Relaxed crystal structures

Lu15ScTi7GeO40 (P1), relaxed in r2SCANh:
{"group": "P1", "cell": {"a": 15.986, "b": 8.007, "c": 10.339, "alpha": 90.1, "beta": 89.94, "gamma": 41.79}, "sites": [["Ge", "1a", 0.9014, 0.2605, 0.0801], ["Lu", "1a", 0.1359, 0.2901, 0.0648], ["Lu", "1a", 0.3926, 0.2818, 0.0669], ["Lu", "1a", 0.6488, 0.2829, 0.0667], ["Lu", "1a", 0.1093, 0.7093, 0.5729], ["Lu", "1a", 0.3571, 0.7154, 0.5678], ["Lu", "1a", 0.6107, 0.7095, 0.5724], ["Lu", "1a", 0.8554, 0.7198, 0.5679], ["Lu", "1a", 0.8981, 0.2702, 0.4397], ["Lu", "1a", 0.1421, 0.2825, 0.4328], ["Lu", "1a", 0.3969, 0.2781, 0.4319], ["Lu", "1a", 0.6431, 0.2871, 0.4287], ["Lu", "1a", 0.0995, 0.734, 0.9334], ["Lu", "1a", 0.3587, 0.7141, 0.9328], ["Lu", "1a", 0.6115, 0.712, 0.9271], ["Lu", "1a", 0.852, 0.7242, 0.9278], ["Ti", "1a", 0.1222, 0.6482, 0.2548], ["Ti", "1a", 0.3618, 0.6579, 0.2479], ["Ti", "1a", 0.6377, 0.6423, 0.2519], ["Sc", "1a", 0.8757, 0.6457, 0.2506], ["Ti", "1a", 0.8788, 0.3581, 0.7544], ["Ti", "1a", 0.1272, 0.3449, 0.7506], ["Ti", "1a", 0.3746, 0.3488, 0.7508], ["Ti", "1a", 0.6266, 0.3483, 0.7485], ["O", "1a", 0.8165, 0.4722, 0.2411], ["O", "1a", 0.0501, 0.5347, 0.247], ["O", "1a", 0.2885, 0.5556, 0.2481], ["O", "1a", 0.573, 0.5221, 0.2426], ["O", "1a", 0.966, 0.4347, 0.7504], ["O", "1a", 0.6998, 0.4537, 0.7476], ["O", "1a", 0.1998, 0.4646, 0.7528], ["O", "1a", 0.4481, 0.4607, 0.7509], ["O", "1a", 0.9715, 0.0845, 0.6383], ["O", "1a", 0.2191, 0.1, 0.6232], ["O", "1a", 0.4637, 0.1021, 0.6225], ["O", "1a", 0.7116, 0.1065, 0.6219], ["O", "1a", 0.021, 0.9351, 0.129], ["O", "1a", 0.2805, 0.9056, 0.1227], ["O", "1a", 0.5465, 0.8865, 0.1212], ["O", "1a", 0.7849, 0.9006, 0.1118], ["O", "1a", 0.9488, 0.1443, 0.9068], ["O", "1a", 0.2173, 0.1011, 0.8774], ["O", "1a", 0.4594, 0.1051, 0.8773], ["O", "1a", 0.7149, 0.1052, 0.8733], ["O", "1a", 0.034, 0.8876, 0.3819], ["O", "1a", 0.2809, 0.8993, 0.3772], ["O", "1a", 0.5478, 0.8909, 0.3768], ["O", "1a", 0.7766, 0.9048, 0.3852], ["O", "1a", 0.7875, 0.5721, 0.5958], ["O", "1a", 0.0317, 0.5822, 0.5909], ["O", "1a", 0.2827, 0.5795, 0.5871], ["O", "1a", 0.5275, 0.591, 0.5884], ["O", "1a", 0.9641, 0.382, 0.0746], ["O", "1a", 0.7493, 0.3829, 0.0665], ["O", "1a", 0.21, 0.4344, 0.0886], ["O", "1a", 0.4694, 0.4158, 0.0959], ["O", "1a", 0.7623, 0.6377, 0.8696], ["O", "1a", 0.0285, 0.5897, 0.9113], ["O", "1a", 0.2773, 0.5909, 0.9126], ["O", "1a", 0.531, 0.5866, 0.9127], ["O", "1a", 0.9719, 0.4044, 0.4173], ["O", "1a", 0.7227, 0.4129, 0.4205], ["O", "1a", 0.2222, 0.4084, 0.4013], ["O", "1a", 0.4672, 0.4209, 0.3992]]}

Lu15MgTi7TaO40 (P1), relaxed in r2SCANh:
{"group": "P1", "cell": {"a": 16.043, "b": 8.069, "c": 10.323, "alpha": 89.98, "beta": 89.95, "gamma": 41.42}, "sites": [["Ta", "1a", 0.8936, 0.2838, 0.0608], ["Lu", "1a", 0.1414, 0.2902, 0.0688], ["Lu", "1a", 0.394, 0.2846, 0.0679], ["Lu", "1a", 0.6474, 0.2761, 0.0681], ["Lu", "1a", 0.1065, 0.7157, 0.5707], ["Lu", "1a", 0.3552, 0.7182, 0.5691], ["Lu", "1a", 0.6073, 0.7141, 0.5711], ["Lu", "1a", 0.8564, 0.713, 0.5712], ["Lu", "1a", 0.8957, 0.2769, 0.4408], ["Lu", "1a", 0.1405, 0.2887, 0.4291], ["Lu", "1a", 0.3952, 0.2862, 0.4318], ["Lu", "1a", 0.6443, 0.2852, 0.4327], ["Lu", "1a", 0.104, 0.7222, 0.9324], ["Lu", "1a", 0.3561, 0.7167, 0.9311], ["Lu", "1a", 0.6053, 0.715, 0.9282], ["Lu", "1a", 0.8561, 0.7144, 0.9271], ["Ti", "1a", 0.144, 0.6522, 0.2552], ["Ti", "1a", 0.39, 0.6577, 0.249], ["Ti", "1a", 0.6358, 0.654, 0.2525], ["Ti", "1a", 0.8819, 0.6521, 0.2537], ["Mg", "1a", 0.867, 0.349, 0.748], ["Ti", "1a", 0.1148, 0.3505, 0.7491], ["Ti", "1a", 0.3666, 0.3525, 0.7496], ["Ti", "1a", 0.62, 0.3515, 0.7493], ["O", "1a", 0.8005, 0.5279, 0.2366], ["O", "1a", 0.0376, 0.5365, 0.2463], ["O", "1a", 0.2906, 0.56, 0.2495], ["O", "1a", 0.5491, 0.546, 0.2465], ["O", "1a", 0.9589, 0.4678, 0.7513], ["O", "1a", 0.6878, 0.4713, 0.7512], ["O", "1a", 0.203, 0.4673, 0.753], ["O", "1a", 0.4488, 0.466, 0.7504], ["O", "1a", 0.9668, 0.0837, 0.6198], ["O", "1a", 0.2103, 0.1035, 0.6221], ["O", "1a", 0.4585, 0.1038, 0.6225], ["O", "1a", 0.7122, 0.1031, 0.6226], ["O", "1a", 0.0234, 0.9456, 0.1273], ["O", "1a", 0.294, 0.9009, 0.1226], ["O", "1a", 0.5388, 0.8897, 0.1215], ["O", "1a", 0.7924, 0.8849, 0.1203], ["O", "1a", 0.9552, 0.1142, 0.8988], ["O", "1a", 0.2116, 0.1038, 0.8773], ["O", "1a", 0.4622, 0.1027, 0.8768], ["O", "1a", 0.7109, 0.0998, 0.8762], ["O", "1a", 0.0436, 0.8935, 0.3762], ["O", "1a", 0.293, 0.8994, 0.3764], ["O", "1a", 0.5465, 0.8979, 0.3753], ["O", "1a", 0.7877, 0.8973, 0.3763], ["O", "1a", 0.7772, 0.5923, 0.5901], ["O", "1a", 0.0331, 0.5811, 0.5848], ["O", "1a", 0.283, 0.5802, 0.5861], ["O", "1a", 0.5288, 0.5857, 0.5857], ["O", "1a", 0.974, 0.3797, 0.0824], ["O", "1a", 0.7392, 0.3821, 0.0861], ["O", "1a", 0.212, 0.4358, 0.0943], ["O", "1a", 0.472, 0.4091, 0.0955], ["O", "1a", 0.7812, 0.5801, 0.9289], ["O", "1a", 0.0299, 0.5892, 0.917], ["O", "1a", 0.2803, 0.5858, 0.9146], ["O", "1a", 0.5311, 0.5805, 0.9184], ["O", "1a", 0.9673, 0.4134, 0.4111], ["O", "1a", 0.7193, 0.4167, 0.4077], ["O", "1a", 0.2224, 0.4091, 0.3949], ["O", "1a", 0.471, 0.4144, 0.404]]}

Lu15MgTi7VO40 (P1), relaxed in r2SCANh:
{"group": "P1", "cell": {"a": 15.931, "b": 8.046, "c": 10.371, "alpha": 89.63, "beta": 89.91, "gamma": 41.67}, "sites": [["V", "1a", 0.9078, 0.2457, 0.0366], ["Lu", "1a", 0.1372, 0.2871, 0.0694], ["Lu", "1a", 0.3955, 0.2825, 0.0696], ["Lu", "1a", 0.6535, 0.2742, 0.07], ["Lu", "1a", 0.1036, 0.7231, 0.5684], ["Lu", "1a", 0.3538, 0.7231, 0.5683], ["Lu", "1a", 0.6041, 0.7221, 0.5726], ["Lu", "1a", 0.8566, 0.7164, 0.5731], ["Lu", "1a", 0.8932, 0.2845, 0.4379], ["Lu", "1a", 0.1403, 0.2879, 0.4287], ["Lu", "1a", 0.3917, 0.2962, 0.4341], ["Lu", "1a", 0.6427, 0.293, 0.4357], ["Lu", "1a", 0.1076, 0.7088, 0.9299], ["Lu", "1a", 0.359, 0.7144, 0.9325], ["Lu", "1a", 0.6101, 0.7131, 0.9291], ["Lu", "1a", 0.8535, 0.7112, 0.9272], ["Ti", "1a", 0.1443, 0.6468, 0.2553], ["Ti", "1a", 0.3949, 0.656, 0.2481], ["Ti", "1a", 0.6367, 0.6722, 0.2597], ["Ti", "1a", 0.8726, 0.6681, 0.261], ["Mg", "1a", 0.8635, 0.359, 0.7425], ["Ti", "1a", 0.1163, 0.3481, 0.7487], ["Ti", "1a", 0.3688, 0.3532, 0.7515], ["Ti", "1a", 0.6219, 0.3497, 0.751], ["O", "1a", 0.78, 0.5918, 0.2646], ["O", "1a", 0.0385, 0.5242, 0.243], ["O", "1a", 0.2894, 0.5587, 0.2478], ["O", "1a", 0.5521, 0.5427, 0.2439], ["O", "1a", 0.9601, 0.4675, 0.749], ["O", "1a", 0.6874, 0.4716, 0.7495], ["O", "1a", 0.201, 0.4714, 0.753], ["O", "1a", 0.4481, 0.468, 0.7517], ["O", "1a", 0.9638, 0.0898, 0.6165], ["O", "1a", 0.2107, 0.1038, 0.6219], ["O", "1a", 0.4579, 0.11, 0.6245], ["O", "1a", 0.7112, 0.1055, 0.6245], ["O", "1a", 0.0174, 0.9571, 0.1153], ["O", "1a", 0.295, 0.8985, 0.1214], ["O", "1a", 0.5427, 0.887, 0.1199], ["O", "1a", 0.7948, 0.8801, 0.1191], ["O", "1a", 0.9583, 0.1045, 0.8892], ["O", "1a", 0.2126, 0.1012, 0.8772], ["O", "1a", 0.4631, 0.1039, 0.8778], ["O", "1a", 0.7125, 0.0993, 0.8783], ["O", "1a", 0.0403, 0.8999, 0.3687], ["O", "1a", 0.2952, 0.9002, 0.375], ["O", "1a", 0.5355, 0.9144, 0.3785], ["O", "1a", 0.7916, 0.909, 0.3791], ["O", "1a", 0.7749, 0.5991, 0.5872], ["O", "1a", 0.0347, 0.5804, 0.5838], ["O", "1a", 0.2808, 0.586, 0.586], ["O", "1a", 0.5278, 0.5883, 0.5865], ["O", "1a", 0.9677, 0.3589, 0.0735], ["O", "1a", 0.7599, 0.3673, 0.0817], ["O", "1a", 0.2103, 0.4349, 0.0943], ["O", "1a", 0.4765, 0.404, 0.097], ["O", "1a", 0.7845, 0.5714, 0.9096], ["O", "1a", 0.0296, 0.5829, 0.9188], ["O", "1a", 0.2816, 0.5838, 0.9168], ["O", "1a", 0.5357, 0.5761, 0.9216], ["O", "1a", 0.9658, 0.4201, 0.4162], ["O", "1a", 0.7151, 0.4285, 0.409], ["O", "1a", 0.2186, 0.4173, 0.3952], ["O", "1a", 0.4702, 0.4184, 0.4035]]}

LiLu15Ti7WO40 (P1), relaxed in r2SCANh:
{"group": "P1", "cell": {"a": 16.148, "b": 8.103, "c": 10.337, "alpha": 90.16, "beta": 90.37, "gamma": 41.23}, "sites": [["W", "1a", 0.896, 0.2859, 0.0608], ["Lu", "1a", 0.1451, 0.2851, 0.0657], ["Lu", "1a", 0.3954, 0.2798, 0.0685], ["Lu", "1a", 0.6488, 0.2745, 0.0707], ["Lu", "1a", 0.1054, 0.7194, 0.5682], ["Lu", "1a", 0.3553, 0.7207, 0.568], ["Lu", "1a", 0.6022, 0.7232, 0.5629], ["Lu", "1a", 0.8583, 0.7118, 0.5726], ["Lu", "1a", 0.8884, 0.287, 0.4277], ["Lu", "1a", 0.1394, 0.2888, 0.4286], ["Lu", "1a", 0.3966, 0.2845, 0.4353], ["Lu", "1a", 0.6441, 0.2879, 0.4341], ["Lu", "1a", 0.1048, 0.723, 0.9284], ["Lu", "1a", 0.3587, 0.7131, 0.9338], ["Lu", "1a", 0.6003, 0.7266, 0.9379], ["Lu", "1a", 0.8594, 0.7094, 0.9231], ["Ti", "1a", 0.1505, 0.647, 0.2578], ["Ti", "1a", 0.3937, 0.6499, 0.2507], ["Li", "1a", 0.5857, 0.7167, 0.2591], ["Ti", "1a", 0.8822, 0.6516, 0.2561], ["Ti", "1a", 0.8525, 0.3537, 0.7438], ["Ti", "1a", 0.117, 0.3494, 0.7486], ["Ti", "1a", 0.3616, 0.3566, 0.7503], ["Ti", "1a", 0.6104, 0.3448, 0.7506], ["O", "1a", 0.8455, 0.4606, 0.2214], ["O", "1a", 0.0385, 0.5179, 0.2437], ["O", "1a", 0.2905, 0.5621, 0.2516], ["O", "1a", 0.5483, 0.5204, 0.248], ["O", "1a", 0.9605, 0.4622, 0.749], ["O", "1a", 0.7126, 0.4367, 0.7534], ["O", "1a", 0.1981, 0.4736, 0.7514], ["O", "1a", 0.4547, 0.4555, 0.7511], ["O", "1a", 0.9559, 0.0998, 0.6262], ["O", "1a", 0.2078, 0.1088, 0.6208], ["O", "1a", 0.4471, 0.115, 0.6278], ["O", "1a", 0.7065, 0.0997, 0.6248], ["O", "1a", 0.0205, 0.9626, 0.1192], ["O", "1a", 0.2938, 0.8988, 0.1217], ["O", "1a", 0.523, 0.9072, 0.1103], ["O", "1a", 0.7959, 0.8736, 0.1185], ["O", "1a", 0.9587, 0.1168, 0.8887], ["O", "1a", 0.2184, 0.1027, 0.8747], ["O", "1a", 0.4613, 0.1105, 0.875], ["O", "1a", 0.7074, 0.0971, 0.8782], ["O", "1a", 0.0411, 0.9036, 0.3743], ["O", "1a", 0.2937, 0.9036, 0.3767], ["O", "1a", 0.5402, 0.9194, 0.392], ["O", "1a", 0.7898, 0.8973, 0.3766], ["O", "1a", 0.778, 0.5908, 0.6041], ["O", "1a", 0.0309, 0.5901, 0.5845], ["O", "1a", 0.2757, 0.5991, 0.5931], ["O", "1a", 0.5291, 0.5877, 0.5977], ["O", "1a", 0.9856, 0.3552, 0.0481], ["O", "1a", 0.7597, 0.349, 0.0655], ["O", "1a", 0.2046, 0.4542, 0.0973], ["O", "1a", 0.4727, 0.4066, 0.0898], ["O", "1a", 0.7839, 0.5734, 0.922], ["O", "1a", 0.0298, 0.5926, 0.9134], ["O", "1a", 0.2762, 0.5968, 0.9106], ["O", "1a", 0.5355, 0.575, 0.913], ["O", "1a", 0.9642, 0.419, 0.4208], ["O", "1a", 0.7233, 0.4033, 0.4285], ["O", "1a", 0.2162, 0.423, 0.3967], ["O", "1a", 0.4665, 0.4242, 0.4127]]}

LiLu15Ti7MoO40 (P1), relaxed in r2SCAN:
{"group": "P1", "cell": {"a": 16.087, "b": 8.075, "c": 10.363, "alpha": 89.86, "beta": 89.94, "gamma": 41.31}, "sites": [["Mo", "1a", 0.893, 0.2855, 0.0532], ["Lu", "1a", 0.1405, 0.2934, 0.0687], ["Lu", "1a", 0.3932, 0.2862, 0.0682], ["Lu", "1a", 0.6481, 0.2747, 0.0691], ["Lu", "1a", 0.107, 0.714, 0.5691], ["Lu", "1a", 0.3553, 0.7188, 0.5686], ["Lu", "1a", 0.6088, 0.7133, 0.5722], ["Lu", "1a", 0.8571, 0.7096, 0.5731], ["Lu", "1a", 0.8957, 0.2759, 0.4442], ["Lu", "1a", 0.14, 0.2857, 0.4292], ["Lu", "1a", 0.3967, 0.2861, 0.4327], ["Lu", "1a", 0.6448, 0.2859, 0.4342], ["Lu", "1a", 0.1024, 0.7268, 0.9286], ["Lu", "1a", 0.3556, 0.7201, 0.9323], ["Lu", "1a", 0.6042, 0.7179, 0.927], ["Lu", "1a", 0.8554, 0.7157, 0.9247], ["Ti", "1a", 0.148, 0.636, 0.2593], ["Ti", "1a", 0.3933, 0.6549, 0.2489], ["Ti", "1a", 0.6383, 0.6572, 0.2544], ["Ti", "1a", 0.8796, 0.6545, 0.2565], ["Li", "1a", 0.8642, 0.3359, 0.7339], ["Ti", "1a", 0.1154, 0.3542, 0.748], ["Ti", "1a", 0.3679, 0.356, 0.7494], ["Ti", "1a", 0.6202, 0.3534, 0.7491], ["O", "1a", 0.7978, 0.5389, 0.2371], ["O", "1a", 0.0399, 0.5307, 0.2461], ["O", "1a", 0.2922, 0.5521, 0.2502], ["O", "1a", 0.5506, 0.5427, 0.2454], ["O", "1a", 0.9598, 0.4807, 0.752], ["O", "1a", 0.6816, 0.4803, 0.7521], ["O", "1a", 0.1989, 0.4765, 0.7541], ["O", "1a", 0.4468, 0.4689, 0.7513], ["O", "1a", 0.9669, 0.0766, 0.6176], ["O", "1a", 0.2112, 0.1019, 0.6228], ["O", "1a", 0.4596, 0.1043, 0.624], ["O", "1a", 0.713, 0.1021, 0.6236], ["O", "1a", 0.0133, 0.9701, 0.1251], ["O", "1a", 0.2941, 0.902, 0.1228], ["O", "1a", 0.5377, 0.8885, 0.1208], ["O", "1a", 0.7961, 0.8801, 0.1197], ["O", "1a", 0.9478, 0.1318, 0.8986], ["O", "1a", 0.212, 0.1074, 0.8784], ["O", "1a", 0.4614, 0.1058, 0.8773], ["O", "1a", 0.7103, 0.101, 0.8775], ["O", "1a", 0.0444, 0.8901, 0.3714], ["O", "1a", 0.2943, 0.8969, 0.3765], ["O", "1a", 0.5472, 0.9005, 0.376], ["O", "1a", 0.7884, 0.8983, 0.3769], ["O", "1a", 0.7758, 0.5958, 0.5826], ["O", "1a", 0.0347, 0.5788, 0.5799], ["O", "1a", 0.2831, 0.5809, 0.5849], ["O", "1a", 0.5284, 0.5862, 0.5844], ["O", "1a", 0.9759, 0.3656, 0.0799], ["O", "1a", 0.7471, 0.3709, 0.0863], ["O", "1a", 0.2086, 0.4447, 0.0914], ["O", "1a", 0.4735, 0.4055, 0.0959], ["O", "1a", 0.7756, 0.5945, 0.9458], ["O", "1a", 0.0275, 0.5973, 0.9224], ["O", "1a", 0.2781, 0.592, 0.9159], ["O", "1a", 0.531, 0.5814, 0.9225], ["O", "1a", 0.9683, 0.4098, 0.4112], ["O", "1a", 0.7194, 0.4166, 0.4065], ["O", "1a", 0.2262, 0.3985, 0.3946], ["O", "1a", 0.4728, 0.4116, 0.404]]}

Lu15MgTi7SbO40 (P1), relaxed in r2SCANh:
{"group": "P1", "cell": {"a": 16.067, "b": 8.07, "c": 10.317, "alpha": 89.96, "beta": 89.95, "gamma": 41.39}, "sites": [["Sb", "1a", 0.8883, 0.298, 0.0669], ["Lu", "1a", 0.1433, 0.2893, 0.068], ["Lu", "1a", 0.3931, 0.2851, 0.0674], ["Lu", "1a", 0.6472, 0.2735, 0.0676], ["Lu", "1a", 0.1068, 0.7155, 0.5711], ["Lu", "1a", 0.3556, 0.7175, 0.5694], ["Lu", "1a", 0.6076, 0.7135, 0.5713], ["Lu", "1a", 0.8567, 0.7128, 0.5712], ["Lu", "1a", 0.8953, 0.2786, 0.442], ["Lu", "1a", 0.1412, 0.2897, 0.4295], ["Lu", "1a", 0.3948, 0.2856, 0.4318], ["Lu", "1a", 0.6446, 0.2838, 0.4326], ["Lu", "1a", 0.1025, 0.7278, 0.9327], ["Lu", "1a", 0.3562, 0.7161, 0.9304], ["Lu", "1a", 0.6036, 0.7163, 0.9279], ["Lu", "1a", 0.8575, 0.715, 0.9268], ["Ti", "1a", 0.1399, 0.663, 0.2538], ["Ti", "1a", 0.3839, 0.658, 0.2492], ["Ti", "1a", 0.6282, 0.6518, 0.252], ["Ti", "1a", 0.8855, 0.6493, 0.253], ["Mg", "1a", 0.8678, 0.3469, 0.7503], ["Ti", "1a", 0.115, 0.351, 0.7492], ["Ti", "1a", 0.3653, 0.3533, 0.7494], ["Ti", "1a", 0.6193, 0.3524, 0.7492], ["O", "1a", 0.8066, 0.5123, 0.2328], ["O", "1a", 0.0383, 0.54, 0.2463], ["O", "1a", 0.2903, 0.5652, 0.2496], ["O", "1a", 0.5495, 0.5448, 0.2466], ["O", "1a", 0.959, 0.468, 0.7519], ["O", "1a", 0.687, 0.4734, 0.7518], ["O", "1a", 0.2038, 0.4661, 0.7525], ["O", "1a", 0.4494, 0.4662, 0.7501], ["O", "1a", 0.9674, 0.0831, 0.6217], ["O", "1a", 0.2109, 0.1036, 0.622], ["O", "1a", 0.4585, 0.1035, 0.6224], ["O", "1a", 0.7125, 0.103, 0.6226], ["O", "1a", 0.0254, 0.9419, 0.1291], ["O", "1a", 0.2941, 0.8998, 0.1225], ["O", "1a", 0.5356, 0.8899, 0.1217], ["O", "1a", 0.7944, 0.8832, 0.1203], ["O", "1a", 0.9531, 0.1198, 0.9028], ["O", "1a", 0.2131, 0.1034, 0.877], ["O", "1a", 0.4613, 0.1034, 0.8768], ["O", "1a", 0.7104, 0.0996, 0.8757], ["O", "1a", 0.0426, 0.8963, 0.3784], ["O", "1a", 0.2911, 0.8994, 0.3761], ["O", "1a", 0.5436, 0.8962, 0.3746], ["O", "1a", 0.7877, 0.8959, 0.3759], ["O", "1a", 0.7773, 0.5925, 0.5909], ["O", "1a", 0.0331, 0.5817, 0.5854], ["O", "1a", 0.2831, 0.5803, 0.5864], ["O", "1a", 0.5289, 0.5855, 0.5853], ["O", "1a", 0.9779, 0.3776, 0.0836], ["O", "1a", 0.7373, 0.3805, 0.0865], ["O", "1a", 0.2114, 0.4397, 0.0945], ["O", "1a", 0.4718, 0.4078, 0.0953], ["O", "1a", 0.7775, 0.5904, 0.9377], ["O", "1a", 0.0311, 0.5889, 0.916], ["O", "1a", 0.2801, 0.5864, 0.9134], ["O", "1a", 0.5309, 0.5799, 0.9185], ["O", "1a", 0.9682, 0.4131, 0.4107], ["O", "1a", 0.7197, 0.4156, 0.4083], ["O", "1a", 0.2217, 0.4122, 0.3948], ["O", "1a", 0.4712, 0.4131, 0.4043]]}

Lu15NiScTi7O40 (P1), relaxed in r2SCAN:
{"group": "P1", "cell": {"a": 16.034, "b": 8.066, "c": 10.302, "alpha": 90.24, "beta": 89.98, "gamma": 41.35}, "sites": [["Ni", "1a", 0.88, 0.3209, 0.0667], ["Lu", "1a", 0.141, 0.2882, 0.0682], ["Lu", "1a", 0.3917, 0.2874, 0.0677], ["Lu", "1a", 0.6496, 0.2745, 0.0675], ["Lu", "1a", 0.1088, 0.7085, 0.5701], ["Lu", "1a", 0.356, 0.7162, 0.5685], ["Lu", "1a", 0.6056, 0.7148, 0.5684], ["Lu", "1a", 0.8564, 0.7139, 0.5686], ["Lu", "1a", 0.8955, 0.277, 0.4339], ["Lu", "1a", 0.142, 0.2896, 0.4268], ["Lu", "1a", 0.395, 0.2833, 0.4295], ["Lu", "1a", 0.6456, 0.2801, 0.4296], ["Lu", "1a", 0.0963, 0.7421, 0.9418], ["Lu", "1a", 0.3567, 0.7134, 0.9306], ["Lu", "1a", 0.6044, 0.7132, 0.9335], ["Lu", "1a", 0.8591, 0.7113, 0.9325], ["Ti", "1a", 0.1345, 0.6795, 0.2475], ["Ti", "1a", 0.3864, 0.6558, 0.2479], ["Ti", "1a", 0.6356, 0.645, 0.2478], ["Ti", "1a", 0.884, 0.6418, 0.2491], ["Sc", "1a", 0.8657, 0.3535, 0.7538], ["Ti", "1a", 0.1166, 0.3498, 0.7497], ["Ti", "1a", 0.3624, 0.3503, 0.7501], ["Ti", "1a", 0.6168, 0.3505, 0.7495], ["O", "1a", 0.8047, 0.5175, 0.2319], ["O", "1a", 0.0378, 0.533, 0.2448], ["O", "1a", 0.2902, 0.5678, 0.2482], ["O", "1a", 0.5516, 0.5392, 0.2453], ["O", "1a", 0.9543, 0.4687, 0.753], ["O", "1a", 0.6907, 0.4755, 0.7524], ["O", "1a", 0.2038, 0.4593, 0.7532], ["O", "1a", 0.4536, 0.4618, 0.75], ["O", "1a", 0.9679, 0.0837, 0.6264], ["O", "1a", 0.2101, 0.1044, 0.6214], ["O", "1a", 0.4553, 0.1032, 0.621], ["O", "1a", 0.7137, 0.1027, 0.6211], ["O", "1a", 0.0262, 0.9495, 0.1344], ["O", "1a", 0.2951, 0.9003, 0.1217], ["O", "1a", 0.5315, 0.8962, 0.1238], ["O", "1a", 0.7938, 0.8885, 0.1221], ["O", "1a", 0.9475, 0.1346, 0.914], ["O", "1a", 0.2121, 0.1015, 0.8757], ["O", "1a", 0.4627, 0.1011, 0.8772], ["O", "1a", 0.711, 0.0958, 0.8745], ["O", "1a", 0.0377, 0.895, 0.3839], ["O", "1a", 0.2927, 0.8991, 0.3764], ["O", "1a", 0.5489, 0.8936, 0.3744], ["O", "1a", 0.7848, 0.8918, 0.3758], ["O", "1a", 0.7774, 0.5911, 0.5884], ["O", "1a", 0.0316, 0.5829, 0.5871], ["O", "1a", 0.2827, 0.5811, 0.5896], ["O", "1a", 0.5295, 0.5847, 0.5855], ["O", "1a", 0.9742, 0.3799, 0.0812], ["O", "1a", 0.738, 0.3853, 0.085], ["O", "1a", 0.2093, 0.4411, 0.0951], ["O", "1a", 0.473, 0.406, 0.0918], ["O", "1a", 0.7781, 0.5886, 0.9467], ["O", "1a", 0.0302, 0.5919, 0.9161], ["O", "1a", 0.2766, 0.5909, 0.9124], ["O", "1a", 0.5313, 0.5798, 0.9173], ["O", "1a", 0.9694, 0.4083, 0.4115], ["O", "1a", 0.7206, 0.4128, 0.4073], ["O", "1a", 0.2213, 0.4138, 0.3982], ["O", "1a", 0.4708, 0.4133, 0.405]]}
